Relaxed point defects in HgCd4Te5 (I-4)

Each is one defect in a periodic cell, named by the atoms that it adds and removes. Nearby atoms may have rearranged, and its site needn't be the most stable one. Unless it was free, the lattice is the bulk crystal's, which may come from another functional.

Hg in place of one Te atom (Cd20Hg6Te24, charge -4), relaxed in r2SCAN:
50
Lattice="0 10.3719 0 -10.3719 0 0 -5.186 5.186 16.4044" pbc="T T T"
Cd -4.27 2.051 0.075
Hg -9.693 9.991 0.93
Te -3.849 7.251 1.537
Te -2.13 1.079 1.574
Te -10.304 5.151 1.622
Te -6.333 3.07 1.723
Hg -7.247 8.952 2.124
Cd -9.6 7.695 2.87
Hg -5.335 5.364 3.078
Cd -1.232 3.168 3.207
Cd -3.278 9.503 3.241
Cd -7.792 11.351 3.223
Te -7.459 6.394 4.767
Te -3.257 4.227 4.897
Te -11.564 8.358 4.88
Te -5.287 10.556 4.95
Te -9.557 2.297 5.032
Cd -6.234 8.336 6.408
Cd -8.171 4.304 6.496
Cd -2.107 6.236 6.507
Hg -10.42 10.387 6.492
Cd -4.065 2.081 6.586
Te -4.192 7.305 8.14
Te -6.212 3.123 8.194
Te -10.374 5.219 8.158
Te -8.309 9.326 8.152
Te -12.418 11.438 8.303
Hg -5.191 5.227 9.849
Cd -9.335 7.263 9.813
Cd -3.149 9.326 9.838
Cd -7.246 11.39 9.786
Cd -11.367 3.182 9.865
Te -11.459 8.208 11.434
Te -9.302 12.439 11.45
Te -13.463 4.155 11.494
Te -7.288 6.244 11.491
Te -5.233 10.308 11.487
Hg -10.333 10.292 13.067
Cd -4.211 12.432 13.102
Cd -8.201 14.466 13.147
Cd -12.506 6.229 13.231
Cd -6.105 8.202 13.239
Te -12.455 11.294 14.645
Te -10.332 5.149 14.7
Te -8.297 9.258 14.757
Te -6.125 13.573 14.774
Te -14.586 7.02 14.932
Cd -7.055 11.358 16.243
Cd -13.487 9.217 16.333
Cd -11.311 13.31 16.281

Hg in place of one Te atom (Cd20Hg6Te24, charge -3, atomic moments summing to 0.5 μB), relaxed in r2SCAN:
50
Lattice="0 10.3719 0 -10.3719 0 0 -5.186 5.186 16.4044" pbc="T T T"
Cd -4.245 2.067 0.022
Hg -9.759 10.157 1.281
Te -2.186 1.069 1.613
Te -6.253 3.239 1.628
Te -10.374 5.021 1.566
Te -3.82 7.209 1.614
Hg -7.247 8.888 2.102
Cd -9.627 7.539 2.696
Cd -7.642 1.122 2.957
Hg -5.318 5.398 3.24
Cd -1.233 3.106 3.28
Cd -3.258 9.48 3.31
Te -7.484 6.387 4.796
Te -11.485 8.324 4.847
Te -9.445 2.213 4.946
Te -3.239 4.225 4.946
Te -5.363 10.536 4.893
Cd -6.264 8.348 6.442
Cd -8.23 4.266 6.489
Cd -2.104 6.284 6.527
Hg -10.396 10.375 6.471
Cd -4.147 12.436 6.562
Te -6.242 3.128 8.194
Te -10.382 5.22 8.161
Te -4.209 7.317 8.151
Te -8.324 9.338 8.188
Te -12.439 11.427 8.23
Cd -11.379 3.149 9.824
Hg -5.199 5.224 9.84
Cd -9.345 7.26 9.835
Cd -3.15 9.352 9.834
Cd -7.249 11.399 9.822
Te -11.47 8.225 11.446
Te -13.473 4.141 11.461
Te -7.287 6.23 11.498
Te -5.216 10.332 11.513
Te -9.309 12.469 11.465
Hg -10.366 10.328 13.052
Cd -4.241 12.482 13.127
Cd -12.533 6.215 13.2
Cd -6.093 8.189 13.226
Cd -8.174 14.467 13.191
Te -10.357 5.147 14.712
Te -8.304 9.263 14.703
Te -12.468 11.355 14.667
Te -14.591 6.989 14.933
Te -6.107 13.611 14.869
Cd -7.076 11.342 16.203
Cd -13.505 9.216 16.261
Cd -11.117 13.252 16.289

Cd in place of one Te atom (Cd21Hg5Te24, charge -4), relaxed in r2SCAN:
50
Lattice="0 10.3719 0 -10.3719 0 0 -5.186 5.186 16.4044" pbc="T T T"
Cd -4.375 2.06 0.004
Cd -6.265 8.048 0.102
Hg -10.249 10.112 0.501
Cd -7.858 9.554 1.526
Te -2.273 1.189 1.631
Te -10.272 5.279 1.632
Te -3.921 7.274 1.583
Te -6.406 3.001 1.734
Hg -5.227 5.2 3.048
Cd -9.016 7.597 3.001
Cd -1.093 3.223 3.174
Cd -3.126 9.439 3.266
Cd -7.57 11.247 3.517
Te -11.325 8.333 4.765
Te -3.136 4.237 4.895
Te -7.232 6.282 4.902
Te -5.142 10.462 5.001
Te -9.497 2.297 5.054
Cd -2.042 6.343 6.435
Cd -6.17 8.321 6.519
Hg -10.421 10.378 6.47
Cd -4.047 2.141 6.565
Cd -8.224 4.286 6.591
Te -8.292 9.352 8.147
Te -6.178 3.14 8.194
Te -10.393 5.261 8.177
Te -4.098 7.293 8.17
Te -12.41 11.439 8.264
Cd -11.384 3.18 9.834
Cd -9.321 7.301 9.803
Cd -3.114 9.347 9.842
Cd -7.254 11.429 9.775
Hg -5.158 5.236 9.874
Te -11.43 8.232 11.432
Te -5.206 10.387 11.435
Te -9.323 12.453 11.418
Te -13.446 4.153 11.505
Te -7.286 6.268 11.464
Cd -8.332 4.178 13.096
Cd -6.177 8.315 13.133
Hg -10.337 10.324 13.062
Cd -4.164 12.441 13.133
Cd -12.469 6.241 13.212
Te -6.261 13.492 14.643
Te -12.433 11.287 14.663
Te -10.404 5.09 14.751
Te -14.609 7.174 14.757
Te -8.318 9.277 14.766
Cd -13.529 9.239 16.344
Cd -7.123 11.376 16.292

Cd in place of one Te atom (Cd21Hg5Te24, charge +1, atomic moments summing to 0.5 μB), relaxed in r2SCAN:
50
Lattice="0 10.3719 0 -10.3719 0 0 -5.186 5.186 16.4044" pbc="T T T"
Hg -10.345 10.251 0.018
Cd -7.928 9.872 1.253
Te -2.098 1.042 1.594
Te -6.23 3.139 1.59
Te -10.393 5.171 1.576
Te -4.1 7.257 1.679
Cd -1.073 3.087 3.226
Cd -3.105 9.389 3.247
Hg -5.15 5.144 3.275
Cd -7.062 1.175 3.431
Cd -9.591 6.815 3.645
Te -9.323 2.078 4.851
Te -3.081 4.154 4.925
Te -7.217 6.222 4.936
Te -11.445 8.37 4.96
Te -5.117 10.347 4.991
Cd -4.131 2.113 6.593
Cd -8.295 4.129 6.567
Cd -2.102 6.252 6.581
Cd -6.239 8.306 6.616
Hg -10.305 10.444 6.609
Te -6.228 3.119 8.196
Te -10.378 5.198 8.17
Te -4.158 7.269 8.214
Te -8.293 9.342 8.234
Te -12.436 11.43 8.196
Cd -11.425 3.142 9.822
Cd -9.357 7.257 9.833
Cd -3.105 9.356 9.823
Cd -7.264 11.437 9.848
Hg -5.197 5.192 9.856
Te -5.175 10.406 11.444
Te -9.361 12.469 11.449
Te -13.479 4.173 11.472
Te -7.274 6.262 11.465
Te -11.413 8.327 11.46
Cd -8.314 4.174 13.05
Cd -12.53 6.299 13.08
Cd -6.231 8.35 13.071
Hg -10.378 10.402 13.101
Cd -4.177 12.483 13.079
Te -10.393 5.266 14.687
Te -14.568 7.307 14.736
Te -8.308 9.351 14.733
Te -6.285 13.468 14.688
Te -12.471 11.481 14.764
Cd -11.098 13.424 16.231
Cd -13.478 9.354 16.332
Cd -7.28 11.427 16.344
Cd -9.325 7.287 16.371
